Relaxed structures: In0.5625Ga0.4375As0.8125P0.1875/GaAs0.8125P0.1875 on GaAs(001)

Each layer is strained to the substrate's lattice, and an alloy is one quasirandom cell.

A superlattice of the two layers (As39Ga33In15P9), relaxed in r2SCAN:
96
Lattice="7.9917 0 0 0 7.9917 0 0 0 34.888" pbc="T T T"
Ga 4.021 4.022 0.713
In 7.973 3.978 0.758
In 4.049 7.965 0.82
In 7.916 0.038 0.854
As 2.11 3.992 2.199
As 5.886 3.916 2.278
As 1.998 -0.001 2.373
P 5.968 0.107 2.461
Ga 5.922 2.027 3.834
In 5.979 5.987 3.836
In 2.061 2.054 3.914
In 2.009 5.932 3.896
As 7.863 2.087 5.322
P 4.126 2.085 5.363
As 4.016 5.91 5.497
As 7.97 5.902 5.478
In 7.912 0.043 6.94
In 4.071 0.08 6.897
Ga 4.049 3.914 6.852
Ga 7.94 3.945 6.887
As 2.008 3.879 8.223
As 2.018 0.102 8.437
As 5.983 3.979 8.352
P 5.965 0.001 8.545
Ga 5.979 1.996 9.8
Ga 2.017 2.051 9.832
In 2.023 5.929 9.843
Ga 5.966 5.985 9.801
As 7.981 2.02 11.163
As 4.013 2.09 11.25
As 7.868 6.002 11.286
As 4.119 5.896 11.378
In 4.064 0.042 12.848
Ga 4.059 3.947 12.823
In 7.938 3.961 12.848
In 7.9 0.067 12.856
As 2.107 3.975 14.256
As 1.99 0.012 14.359
As 5.892 3.87 14.427
P 5.976 0.141 14.493
In 2.022 5.96 15.901
In 5.972 6.027 15.866
In 2.053 2.023 15.956
Ga 5.933 1.975 15.971
As 7.902 2.01 17.434
P 4.088 1.992 17.457
As 4.009 5.998 17.532
As 7.982 5.979 17.488
Ga 7.982 0.005 18.847
Ga 4.015 0.061 18.838
Ga 4.03 3.933 18.83
Ga 7.969 3.988 18.872
As 2.007 0.02 20.234
As 2.015 3.977 20.228
As 5.992 0.002 20.268
As 5.986 3.993 20.284
Ga 2.05 5.992 21.635
Ga 1.995 2 21.651
Ga 6 1.994 21.667
Ga 5.945 5.997 21.68
As 3.993 1.996 23.042
As 0.011 5.993 23.026
P 3.987 5.994 23.023
As 0.005 1.998 23.064
Ga 3.994 4.045 24.388
Ga 3.992 7.942 24.387
Ga 0.003 4.005 24.45
Ga 0.004 7.981 24.45
As 2.02 4.005 25.825
As 5.973 4.006 25.822
As 2.021 7.982 25.824
As 5.972 7.981 25.82
Ga 2.051 1.996 27.22
Ga 5.941 1.997 27.221
Ga 2.045 5.995 27.232
Ga 5.947 5.994 27.234
As 0.004 1.991 28.591
P 3.993 2 28.577
As 0.003 5.999 28.587
P 3.994 5.993 28.574
Ga 3.99 4 29.888
Ga 3.994 7.988 29.881
Ga 0.006 4.005 29.982
Ga 0.003 7.981 30.007
As 5.965 4.007 31.321
As 5.945 7.978 31.342
As 2.027 4.014 31.353
As 2.048 7.973 31.358
Ga 2.036 1.998 32.727
Ga 5.957 2.007 32.705
Ga 2.075 5.992 32.809
Ga 5.923 5.981 32.76
As 7.982 1.978 34.037
As 7.969 6.029 34.092
As 4.007 2.062 34.16
P 4.026 5.925 34.189
